Relaxed structures from a DFT study of Fe on Cd's site at the I2 stacking fault on (0001) in CdS (P63mc)

They can include metastable forms and reference structures, such as a clean host or a free molecule. Learned potentials proposed many of the starting structures, and made any amorphous part.

A guest at one site (Cd95FeS96, charge +1, net moment 5 μB), relaxed in r2SCAN:
192
Lattice="12.4917 -7.2121 0 0 14.4242 0 -2.082 -1.202 27.0713" pbc="T T T"
Cd 10.402 -3.601 0.006
Cd 6.254 3.611 0.006
Cd 2.082 10.809 0.006
S 6.243 -3.604 2.535
S 10.41 -3.605 2.541
S 0.019 0.011 2.501
S 4.146 0.011 2.501
S 8.325 0.002 2.534
S 2.082 3.585 2.502
S 6.246 3.606 2.541
S 10.413 3.608 2.535
S 0.001 7.209 2.535
S 4.164 7.209 2.534
S 8.331 7.214 2.535
S 2.082 10.818 2.541
Cd 10.418 -6.013 3.372
Cd 4.164 -2.395 3.372
Cd 8.325 -2.402 3.384
Cd 2.082 1.202 3.407
Cd 6.238 1.199 3.372
Cd 10.41 1.202 3.382
Cd 0.007 4.803 3.373
Cd 4.157 4.804 3.372
Cd 8.331 4.81 3.384
Cd 2.083 8.411 3.384
Cd 6.246 8.414 3.382
Cd 0.001 12.029 3.372
S 10.415 -6.012 5.915
S 4.165 -2.398 5.915
S 8.329 -2.403 5.925
S 2.083 1.203 5.936
S 6.242 1.199 5.915
S 10.41 1.202 5.924
S 0.005 4.806 5.915
S 4.16 4.807 5.915
S 8.328 4.808 5.926
S 2.083 8.415 5.925
S 6.246 8.414 5.924
S 0 12.026 5.915
Cd 6.244 -3.605 6.762
Cd 10.413 -3.607 6.759
Cd -0.003 -0.001 6.775
Cd 4.168 -0.001 6.775
Cd 8.326 0.002 6.766
Cd 2.083 3.61 6.775
Cd 6.243 3.604 6.759
Cd 10.413 3.607 6.763
Cd 0 7.211 6.763
Cd 4.165 7.21 6.766
Cd 8.33 7.214 6.763
Cd 2.083 10.822 6.759
S 6.247 -3.606 9.31
S 10.411 -3.605 9.308
S 0.001 0 9.319
S 4.166 0 9.319
S 8.328 0.001 9.314
S 2.083 3.608 9.318
S 6.245 3.605 9.307
S 10.411 3.606 9.311
S 0 7.213 9.31
S 4.165 7.211 9.314
S 8.329 7.213 9.311
S 2.083 10.818 9.308
Cd 10.408 -6.007 10.147
Cd 4.165 -2.407 10.146
Cd 8.328 -2.404 10.146
Cd 2.084 1.203 10.15
Cd 10.411 1.202 10.148
Cd -0.002 4.81 10.146
Cd 8.327 4.808 10.14
Cd 2.082 8.415 10.146
Cd 6.247 8.415 10.148
Cd 0.002 12.017 10.147
Cd 6.248 1.205 10.152
Cd 4.167 4.808 10.152
S 10.409 -6.009 12.7
S 4.167 -2.406 12.699
S 8.327 -2.406 12.701
S 2.084 1.203 12.703
S 6.247 1.205 12.706
S 10.413 1.201 12.702
S 0 4.812 12.699
S 4.168 4.807 12.706
S 8.326 4.807 12.694
S 2.08 8.413 12.701
S 6.247 8.417 12.702
S 0.001 12.018 12.7
Cd 8.329 -4.808 13.539
Cd 2.086 -1.204 13.524
Cd 6.246 -1.2 13.532
Cd 10.408 -1.204 13.533
Cd 0 2.408 13.524
Cd 4.164 2.403 13.541
Cd 8.333 2.405 13.533
Cd 2.084 6.008 13.532
Cd 6.249 6.013 13.533
Cd 10.407 6.008 13.521
Cd 0.001 9.617 13.539
Cd 4.162 9.615 13.533
S 8.332 -4.811 16.1
S 2.086 -1.205 16.083
S 6.243 -1.198 16.092
S 10.408 -1.208 16.092
S 0 2.408 16.083
S 4.16 2.401 16.102
S 8.335 2.405 16.092
S 2.085 6.004 16.092
S 6.251 6.015 16.092
S 10.407 6.008 16.081
S 0.001 9.62 16.1
S 4.159 9.616 16.092
Cd 6.244 -3.605 16.906
Cd 10.415 -3.609 16.928
Cd 0 -0.001 16.878
Cd 4.159 -0.004 16.928
Cd 8.328 0 16.916
Cd 2.077 3.603 16.928
Cd 6.249 3.607 16.906
Cd 10.411 3.613 16.928
Cd 0.001 7.209 16.906
Cd 4.165 7.211 16.916
Cd 8.335 7.209 16.928
Cd 2.083 10.824 16.928
S 0 0 19.444
S 6.246 -3.606 19.466
S 10.428 -3.615 19.496
S 4.147 -0.012 19.496
S 8.328 0 19.477
S 2.064 3.597 19.496
S 6.247 3.606 19.466
S 10.409 3.627 19.496
S 0 7.212 19.466
S 4.164 7.212 19.477
S 8.346 7.2 19.495
S 2.084 10.838 19.496
Cd 8.325 -4.806 20.277
Cd 2.056 -1.187 20.308
Cd 6.248 -1.206 20.295
Cd 10.413 -1.199 20.295
Cd 0 2.374 20.307
Cd 4.168 2.406 20.277
Cd 8.325 2.405 20.295
Cd 2.08 6.013 20.295
Cd 6.245 6.007 20.295
Cd 10.436 6.025 20.309
Cd 0 9.612 20.276
Cd 4.168 9.617 20.295
S 8.324 -4.806 22.833
S 4.169 2.406 22.833
S 0 9.611 22.833
S 6.211 -1.191 22.851
S 10.418 -1.239 22.851
S 1.891 -1.092 22.926
S 0 2.184 22.926
S 8.356 2.429 22.851
S 2.074 5.973 22.851
S 6.282 6.021 22.851
S 10.6 6.12 22.927
S 4.137 9.641 22.851
Cd 6.239 -3.602 23.683
Cd 10.402 -3.639 23.688
Fe 0 0 23.692
Cd 4.14 0.023 23.689
Cd 8.328 0 23.668
Cd 2.09 3.573 23.688
Cd 6.254 3.61 23.683
Cd 10.442 3.615 23.689
Cd 0 7.203 23.683
Cd 4.164 7.212 23.668
Cd 8.351 7.235 23.689
Cd 2.05 10.827 23.689
S 0 0 25.997
S 6.245 -3.605 26.224
S 10.41 -3.614 26.222
S 4.156 0.004 26.222
S 8.328 0 26.215
S 2.082 3.598 26.222
S 6.247 3.607 26.224
S 10.417 3.611 26.223
S 0 7.211 26.224
S 4.164 7.212 26.214
S 8.336 7.216 26.223
S 2.075 10.823 26.223
Cd 2.084 -1.203 27.041
Cd 0 2.407 27.041
Cd 10.408 6.009 27.041
Cd 6.249 -1.202 27.066
Cd 10.408 -1.199 27.067
Cd 8.326 2.402 27.067
Cd 2.084 6.013 27.066
Cd 6.243 6.01 27.067
Cd 4.166 9.614 27.067

A guest at one site (Cd95FeS96, charge +1, net moment 5 μB), relaxed in r2SCAN:
192
Lattice="12.4917 -7.2121 0 0 14.4242 0 -2.082 -1.202 27.0713" pbc="T T T"
Cd 10.409 -3.606 -0.001
Cd 4.162 0 0
Cd 8.33 0 -0.003
Cd 2.081 3.604 0
Cd 6.246 3.606 0.003
Cd 10.412 3.604 0.003
Cd 4.165 7.213 -0.003
Cd 8.327 7.214 0.003
Cd 2.082 10.817 -0.001
S 0.003 0.001 2.545
S 8.328 0.001 2.549
S 4.165 7.211 2.549
S 6.248 -3.608 2.551
S 10.409 -3.605 2.553
S 4.164 0.001 2.553
S 2.083 3.606 2.553
S 6.246 3.606 2.555
S 10.413 3.606 2.556
S -0.001 7.214 2.551
S 8.33 7.215 2.556
S 2.082 10.817 2.553
Cd 10.416 -6.01 3.381
Cd 4.165 -2.405 3.377
Cd 8.327 -2.401 3.381
Cd 2.081 1.202 3.38
Cd 6.247 1.201 3.381
Cd 10.408 1.201 3.383
Cd 0 4.809 3.377
Cd 4.164 4.809 3.381
Cd 8.329 4.809 3.379
Cd 2.085 8.412 3.381
Cd 6.244 8.413 3.383
Cd 0.003 12.025 3.381
S 10.422 -6.011 5.94
S 4.165 -2.403 5.936
S 8.325 -2.393 5.94
S 2.085 1.204 5.94
S 6.245 1.204 5.94
S 10.4 1.2 5.941
S 0.002 4.809 5.936
S 4.165 4.807 5.94
S 8.328 4.809 5.938
S 2.09 8.407 5.94
S 6.24 8.407 5.941
S 0.005 12.032 5.94
Cd 10.406 -3.603 6.749
Cd 10.416 3.609 6.75
Cd 8.333 7.216 6.75
Cd 2.082 10.814 6.749
Cd 6.248 -3.61 6.75
Cd 0.011 0.006 6.785
Cd 4.165 0 6.756
Cd 8.319 0.006 6.784
Cd 2.082 3.607 6.756
Cd 6.247 3.607 6.756
Cd -0.002 7.216 6.75
Cd 4.165 7.202 6.784
S 6.246 -3.621 9.31
S 10.397 -3.596 9.309
S 4.165 -0.009 9.326
S 2.074 3.612 9.326
S 6.256 3.612 9.326
S 10.425 3.616 9.309
S -0.014 7.221 9.31
S 8.343 7.221 9.309
S 2.083 10.803 9.309
S 0.033 0.02 9.355
S 8.296 0.02 9.354
S 4.165 7.175 9.354
Cd 10.418 -5.997 10.137
Cd 4.165 -2.427 10.121
Cd 8.314 -2.402 10.137
Cd 10.403 1.215 10.136
Cd -0.02 4.821 10.121
Cd 8.349 4.821 10.121
Cd 2.076 8.402 10.137
Cd 6.253 8.402 10.136
Cd 0.016 12.022 10.137
Cd 2.116 1.222 10.152
Cd 6.213 1.222 10.152
Cd 4.165 4.77 10.152
S 10.444 -5.996 12.695
S 4.164 -2.406 12.678
S 8.299 -2.381 12.695
S 10.375 1.216 12.694
S -0.002 4.81 12.678
S 8.33 4.81 12.678
S 2.087 8.378 12.695
S 6.24 8.378 12.694
S 0.029 12.044 12.695
S 2.273 1.313 12.774
S 6.054 1.313 12.774
S 4.164 4.587 12.774
Cd 8.328 -4.808 13.518
Cd 2.112 -1.191 13.539
Cd 6.216 -1.191 13.538
Cd 10.401 -1.196 13.525
Cd 0.024 2.425 13.538
Fe 4.163 2.404 13.536
Cd 8.304 2.425 13.538
Cd 2.076 5.979 13.538
Cd 6.252 5.979 13.538
Cd 10.419 6.016 13.525
Cd 0 9.616 13.518
Cd 4.164 9.606 13.525
S 4.163 2.404 15.844
S 8.327 -4.809 16.064
S 2.073 -1.188 16.072
S 6.253 -1.188 16.071
S 10.421 -1.209 16.068
S 0.007 2.389 16.072
S 8.319 2.389 16.071
S 2.097 6.009 16.071
S 6.229 6.01 16.071
S 10.397 6.002 16.068
S -0.001 9.616 16.064
S 4.163 9.63 16.068
Cd 6.249 -3.604 16.919
Cd 10.409 -3.611 16.919
Cd -0.023 -0.013 16.931
Cd 4.163 -0.003 16.884
Cd 8.348 -0.013 16.931
Cd 2.079 3.607 16.884
Cd 6.248 3.607 16.884
Cd 10.409 3.601 16.919
Cd 0.003 7.214 16.919
Cd 4.163 7.237 16.931
Cd 8.323 7.214 16.919
Cd 2.077 10.82 16.918
S 4.163 0.02 19.418
S 2.099 3.595 19.419
S 6.227 3.595 19.418
S 6.245 -3.603 19.458
S 10.412 -3.609 19.457
S -0.004 -0.003 19.465
S 8.33 -0.003 19.465
S 10.405 3.603 19.457
S 0.003 7.209 19.458
S 4.163 7.214 19.465
S 8.323 7.209 19.458
S 2.081 10.821 19.457
Cd 8.327 -4.809 20.304
Cd 2.089 -1.197 20.292
Cd 6.237 -1.196 20.293
Cd 10.413 -1.206 20.308
Cd 0.009 2.407 20.292
Cd 4.163 2.403 20.323
Cd 8.317 2.407 20.293
Cd 2.083 5.999 20.293
Cd 6.243 5.999 20.293
Cd 10.404 6.006 20.308
Cd -0.001 9.615 20.304
Cd 4.163 9.62 20.308
S 8.328 -4.809 22.846
S 2.086 -1.201 22.836
S 6.241 -1.2 22.837
S 10.409 -1.203 22.849
S 0.004 2.406 22.836
S 8.322 2.406 22.836
S 2.082 6.004 22.836
S 6.245 6.003 22.836
S 10.409 6.009 22.85
S 0 9.615 22.846
S 4.163 9.615 22.849
S 4.164 2.403 22.853
Cd 6.246 -3.604 23.685
Cd 10.412 -3.609 23.687
Cd 0.003 0.001 23.679
Cd 4.163 -0.004 23.694
Cd 8.324 0.001 23.681
Cd 2.079 3.606 23.694
Cd 6.248 3.607 23.697
Cd 10.406 3.602 23.685
Cd 0.003 7.21 23.685
Cd 4.164 7.207 23.681
Cd 8.323 7.21 23.685
Cd 2.081 10.821 23.687
S 6.246 -3.606 26.233
S 10.411 -3.607 26.235
S 0.002 0 26.228
S 4.164 0 26.238
S 8.328 0.001 26.23
S 2.082 3.605 26.238
S 6.247 3.606 26.241
S 10.409 3.604 26.233
S 0.001 7.211 26.233
S 4.165 7.211 26.23
S 8.326 7.212 26.233
S 2.082 10.819 26.235
Cd 4.164 -4.809 27.068
Cd -2.081 -1.202 27.062
Cd -2.082 6.01 27.068

A guest at one site (Cd95FeS96, charge +1, net moment 5 μB), relaxed in r2SCAN:
192
Lattice="12.4917 -7.2121 0 0 14.4242 0 -2.082 -1.202 27.0713" pbc="T T T"
Cd 6.245 -3.606 -0.002
Cd 10.412 -3.608 0.004
Cd 8.328 0.001 -0.002
Cd 6.244 3.605 0.007
Cd 10.413 3.606 -0.002
Cd 0 7.211 -0.002
Cd 4.165 7.211 -0.002
Cd 8.329 7.214 -0.002
Cd 2.082 10.82 0.004
S -0.004 -0.003 2.546
S 4.169 -0.002 2.548
S 2.083 3.611 2.548
S 6.24 -3.605 2.557
S 10.415 -3.609 2.564
S 8.324 0.005 2.557
S 6.242 3.603 2.566
S 10.417 3.607 2.557
S -0.002 7.206 2.557
S 4.167 7.206 2.557
S 8.332 7.217 2.557
S 2.082 10.824 2.564
Cd 2.082 1.202 3.336
Cd 10.416 -6.013 3.389
Cd 4.164 -2.398 3.389
Cd 8.327 -2.403 3.367
Cd 6.242 1.199 3.39
Cd 10.41 1.202 3.377
Cd 0.005 4.805 3.389
Cd 4.159 4.806 3.39
Cd 8.33 4.809 3.367
Cd 2.082 8.412 3.367
Cd 6.246 8.414 3.377
Cd 0 12.026 3.389
S 8.33 -2.405 5.927
S 2.082 1.202 5.904
S 10.41 1.202 5.939
S 8.326 4.807 5.927
S 2.082 8.416 5.927
S 6.246 8.414 5.939
S 10.426 -6.021 5.958
S 4.166 -2.385 5.958
S 6.23 1.191 5.958
S 0.018 4.799 5.958
S 4.146 4.8 5.958
S -0.001 12.04 5.958
Cd 10.407 -3.605 6.743
Cd 6.248 3.607 6.743
Cd 2.082 10.815 6.743
Cd 6.251 -3.605 6.756
Cd 0.026 0.015 6.768
Cd 4.138 0.015 6.767
Cd 8.33 -0.005 6.756
Cd 2.082 3.576 6.767
Cd 10.405 3.607 6.756
Cd 0.003 7.216 6.756
Cd 4.161 7.216 6.756
Cd 8.326 7.207 6.756
S 6.222 -3.582 9.313
S 10.41 -3.606 9.3
S 8.294 0.008 9.313
S 6.246 3.606 9.3
S 10.434 3.631 9.313
S 0.009 7.179 9.313
S 4.154 7.179 9.313
S 8.361 7.22 9.313
S 2.082 10.818 9.3
S 0.19 0.11 9.386
S 3.973 0.11 9.386
S 2.082 3.386 9.385
Cd 10.432 -5.993 10.15
Cd 4.137 -2.393 10.149
Cd 8.323 -2.401 10.146
Fe 2.081 1.202 10.144
Cd 6.223 1.219 10.149
Cd 10.41 1.202 10.128
Cd -0.004 4.78 10.149
Cd 4.167 4.779 10.149
Cd 8.332 4.811 10.146
Cd 2.082 8.409 10.146
Cd 6.246 8.414 10.128
Cd 0.026 12.031 10.149
S 2.082 1.202 12.451
S 10.418 -6.027 12.684
S 4.174 -2.389 12.683
S 8.343 -2.413 12.688
S 6.237 1.185 12.683
S 10.41 1.202 12.675
S 0.019 4.809 12.684
S 4.145 4.809 12.683
S 8.313 4.799 12.688
S 2.082 8.431 12.688
S 6.246 8.414 12.675
S -0.01 12.036 12.684
Cd 8.329 -4.817 13.532
Cd 2.082 -1.206 13.492
Cd 6.269 -1.215 13.547
Cd 10.418 -1.198 13.532
Cd -0.003 2.406 13.492
Cd 4.167 2.406 13.491
Cd 8.327 2.395 13.532
Cd 2.082 6.036 13.547
Cd 6.238 6.014 13.531
Cd 10.387 5.997 13.547
Cd -0.007 9.621 13.532
Cd 4.171 9.621 13.532
S 2.082 -1.177 16.026
S 0.023 2.391 16.026
S 4.142 2.391 16.026
S 8.337 -4.816 16.071
S 6.253 -1.206 16.081
S 10.421 -1.205 16.071
S 8.32 2.396 16.071
S 2.083 6.018 16.081
S 6.235 6.007 16.071
S 10.403 6.006 16.081
S -0.002 9.627 16.071
S 4.167 9.627 16.071
Cd 6.257 -3.612 16.926
Cd 10.429 -3.617 16.902
Cd -0.004 -0.003 16.914
Cd 4.169 -0.003 16.915
Cd 8.339 -0.007 16.927
Cd 2.082 3.611 16.915
Cd 6.228 3.595 16.9
Cd 10.399 3.6 16.927
Cd 0.001 7.224 16.926
Cd 4.164 7.224 16.927
Cd 8.318 7.205 16.927
Cd 2.083 10.839 16.902
S 10.418 -3.61 19.447
S 6.24 3.602 19.446
S 2.083 10.826 19.447
S 6.249 -3.607 19.467
S 0.002 0.001 19.454
S 4.164 0 19.455
S 8.331 -0.002 19.468
S 2.083 3.605 19.455
S 10.407 3.604 19.468
S 0.001 7.215 19.467
S 4.164 7.215 19.468
S 8.326 7.21 19.468
Cd 8.335 -4.807 20.301
Cd 2.083 -1.2 20.305
Cd 6.246 -1.202 20.304
Cd 10.414 -1.208 20.303
Cd 0.003 2.403 20.305
Cd 4.164 2.403 20.304
Cd 8.321 2.404 20.303
Cd 2.083 6.009 20.304
Cd 6.243 6.003 20.303
Cd 10.412 6.011 20.302
Cd 0.005 9.621 20.301
Cd 4.161 9.622 20.303
S 8.33 -4.807 22.849
S 4.166 2.404 22.85
S 0.003 9.616 22.849
S 2.083 -1.201 22.851
S 6.246 -1.203 22.851
S 10.412 -1.203 22.851
S 0.002 2.404 22.851
S 8.325 2.405 22.851
S 2.082 6.01 22.851
S 6.245 6.006 22.851
S 10.412 6.011 22.85
S 4.165 9.618 22.851
Cd 6.248 -3.607 23.69
Cd 10.41 -3.606 23.687
Cd 0.001 0 23.688
Cd 4.166 0.001 23.686
Cd 8.329 0 23.686
Cd 2.084 3.606 23.686
Cd 6.246 3.605 23.695
Cd 10.411 3.605 23.682
Cd 0.001 7.213 23.69
Cd 4.165 7.213 23.686
Cd 8.327 7.213 23.681
Cd 2.083 10.818 23.687
S 6.248 -3.607 26.244
S 10.408 -3.606 26.239
S 0.001 0 26.241
S 4.166 0.002 26.239
S 8.329 0 26.24
S 2.085 3.606 26.239
S 6.245 3.605 26.248
S 10.411 3.603 26.235
S 0.001 7.214 26.244
S 4.165 7.212 26.24
S 8.327 7.214 26.235
S 2.081 10.816 26.239
Cd 2.086 -1.204 27.061
Cd 0.001 2.407 27.061
Cd 10.406 6.008 27.058

A guest at one site (Cd95FeS96, charge +1, net moment 5 μB), relaxed in r2SCAN:
192
Lattice="12.4917 -7.2121 0 0 14.4242 0 -2.082 -1.202 27.0713" pbc="T T T"
Cd 4.168 -0.001 0.008
Cd 8.327 0.002 0
Cd 2.083 3.61 0.008
Cd 4.165 7.21 0
Cd 12.489 7.21 0.01
S 6.245 -3.605 2.543
S 10.411 -3.607 2.542
S 8.328 0.001 2.547
S 6.247 3.606 2.54
S 10.413 3.606 2.544
S 0.001 7.21 2.543
S 4.165 7.211 2.548
S 8.33 7.214 2.544
S 2.082 10.819 2.541
S 0.001 0 2.554
S 4.165 0.001 2.552
S 2.083 3.606 2.552
Cd 10.409 -6.008 3.386
Cd 4.163 -2.406 3.382
Cd 8.329 -2.406 3.378
Cd 2.083 1.202 3.388
Cd 6.247 1.205 3.384
Cd 10.413 1.202 3.38
Cd -0.001 4.807 3.382
Cd 4.168 4.807 3.384
Cd 8.33 4.808 3.376
Cd 2.081 8.415 3.378
Cd 6.248 8.415 3.38
Cd 0.002 12.018 3.386
S 10.41 -6.01 5.939
S 4.161 -2.403 5.934
S 8.327 -2.408 5.932
S 2.083 1.202 5.941
S 6.244 1.206 5.936
S 10.415 1.203 5.933
S 0 4.805 5.934
S 4.167 4.804 5.936
S 8.331 4.81 5.929
S 2.078 8.415 5.932
S 6.249 8.417 5.933
S 0.001 12.02 5.939
Cd 8.329 -0.001 6.748
Cd 4.164 7.213 6.748
Cd 6.242 -3.603 6.766
Cd 10.41 -3.605 6.767
Cd 0 0 6.765
Cd 4.165 -0.001 6.767
Cd 2.082 3.607 6.767
Cd 6.253 3.61 6.768
Cd 10.409 3.606 6.765
Cd 0.001 7.207 6.766
Cd 8.328 7.211 6.765
Cd 2.083 10.818 6.767
S 6.23 -3.597 9.325
S 10.408 -3.606 9.326
S 0 0 9.326
S 4.165 0.001 9.326
S 8.328 -0.001 9.304
S 2.084 3.606 9.326
S 6.262 3.615 9.326
S 10.41 3.604 9.324
S 0 7.193 9.325
S 4.164 7.212 9.304
S 8.327 7.213 9.324
S 2.081 10.816 9.326
Cd 10.408 -6.01 10.139
Cd 8.32 -2.4 10.13
Cd 2.083 1.202 10.139
Cd 6.253 1.206 10.129
Cd 10.41 1.194 10.129
Cd 4.171 4.812 10.129
Cd 2.082 8.405 10.13
Cd 6.239 8.418 10.129
Cd 0 12.018 10.139
Cd 4.151 -2.397 10.166
Cd 0 4.794 10.166
Cd 8.341 4.815 10.166
S 10.401 -6.006 12.71
S 4.131 -2.386 12.737
S 8.312 -2.395 12.69
S 2.09 1.206 12.71
S 6.262 1.21 12.69
S 10.409 1.184 12.69
S 0 4.77 12.737
S 4.179 4.817 12.69
S 8.361 4.827 12.738
S 2.082 8.396 12.69
S 6.23 8.422 12.69
S 0 12.01 12.71
Cd 8.305 -4.796 13.503
Cd 2.049 -1.183 13.541
Cd 6.237 -1.19 13.524
Cd 10.403 -1.216 13.524
Cd 0 2.365 13.541
Cd 4.186 2.416 13.503
Cd 8.343 2.405 13.524
Cd 2.089 5.996 13.524
Cd 6.254 6.023 13.524
Cd 10.443 6.029 13.541
Cd 0 9.59 13.503
Cd 4.149 9.616 13.524
S 8.322 -4.805 16.06
S 6.21 -1.187 16.081
S 10.415 -1.242 16.081
S 4.171 2.407 16.059
S 8.36 2.427 16.081
S 2.078 5.97 16.082
S 6.282 6.025 16.081
S 0 9.608 16.06
S 4.133 9.639 16.081
S 1.89 -1.092 16.162
S 0 2.182 16.162
S 10.601 6.12 16.162
Cd 6.235 -3.6 16.913
Cd 10.401 -3.641 16.925
Fe 0 -0.001 16.93
Cd 4.14 0.026 16.926
Cd 8.328 -0.001 16.905
Cd 2.092 3.571 16.926
Cd 6.257 3.612 16.913
Cd 10.445 3.614 16.925
Cd 0 7.199 16.912
Cd 4.164 7.212 16.905
Cd 8.353 7.237 16.925
Cd 2.048 10.827 16.926
S 0.001 0 19.236
S 6.244 -3.605 19.454
S 10.41 -3.615 19.458
S 4.157 0.004 19.458
S 8.328 0 19.451
S 2.083 3.597 19.458
S 6.248 3.607 19.454
S 10.418 3.61 19.458
S 0 7.21 19.454
S 4.164 7.212 19.451
S 8.336 7.217 19.458
S 2.075 10.822 19.458
Cd 8.319 -4.803 20.312
Cd 2.083 -1.203 20.276
Cd 6.249 -1.203 20.3
Cd 10.41 -1.199 20.301
Cd 0.001 2.406 20.276
Cd 4.174 2.41 20.312
Cd 8.326 2.402 20.301
Cd 2.083 6.013 20.3
Cd 6.243 6.009 20.301
Cd 10.408 6.009 20.276
Cd 0.001 9.605 20.312
Cd 4.167 9.614 20.301
S 8.328 -4.807 22.846
S 2.064 -1.191 22.807
S 6.243 -1.201 22.84
S 10.411 -1.205 22.84
S 0.001 2.383 22.808
S 4.166 2.405 22.847
S 8.331 2.406 22.84
S 2.082 6.007 22.84
S 6.25 6.012 22.84
S 10.429 6.021 22.807
S 0.001 9.615 22.846
S 4.162 9.619 22.84
Cd 6.244 -3.604 23.69
Cd 10.417 -3.611 23.677
Cd 0.001 0 23.712
Cd 4.157 -0.004 23.678
Cd 8.328 0 23.687
Cd 2.076 3.602 23.678
Cd 6.25 3.608 23.69
Cd 10.411 3.615 23.677
Cd 0.001 7.209 23.69
Cd 4.164 7.212 23.687
Cd 8.336 7.209 23.677
Cd 2.082 10.827 23.677
S 6.247 -3.606 26.232
S 10.415 -3.609 26.22
S 0.001 0 26.24
S 4.161 -0.003 26.221
S 8.328 0 26.229
S 2.078 3.604 26.221
S 6.247 3.606 26.231
S 10.411 3.612 26.22
S 0.002 7.213 26.232
S 4.165 7.212 26.229
S 8.334 7.209 26.22
S 2.083 10.824 26.22
Cd 4.162 -4.807 27.067
Cd 8.332 -4.81 27.064
Cd 4.162 2.402 27.063
Cd 8.332 2.405 27.068
Cd -2.081 6.007 27.067
Cd 6.249 6.012 27.068
Cd 0.001 9.62 27.064
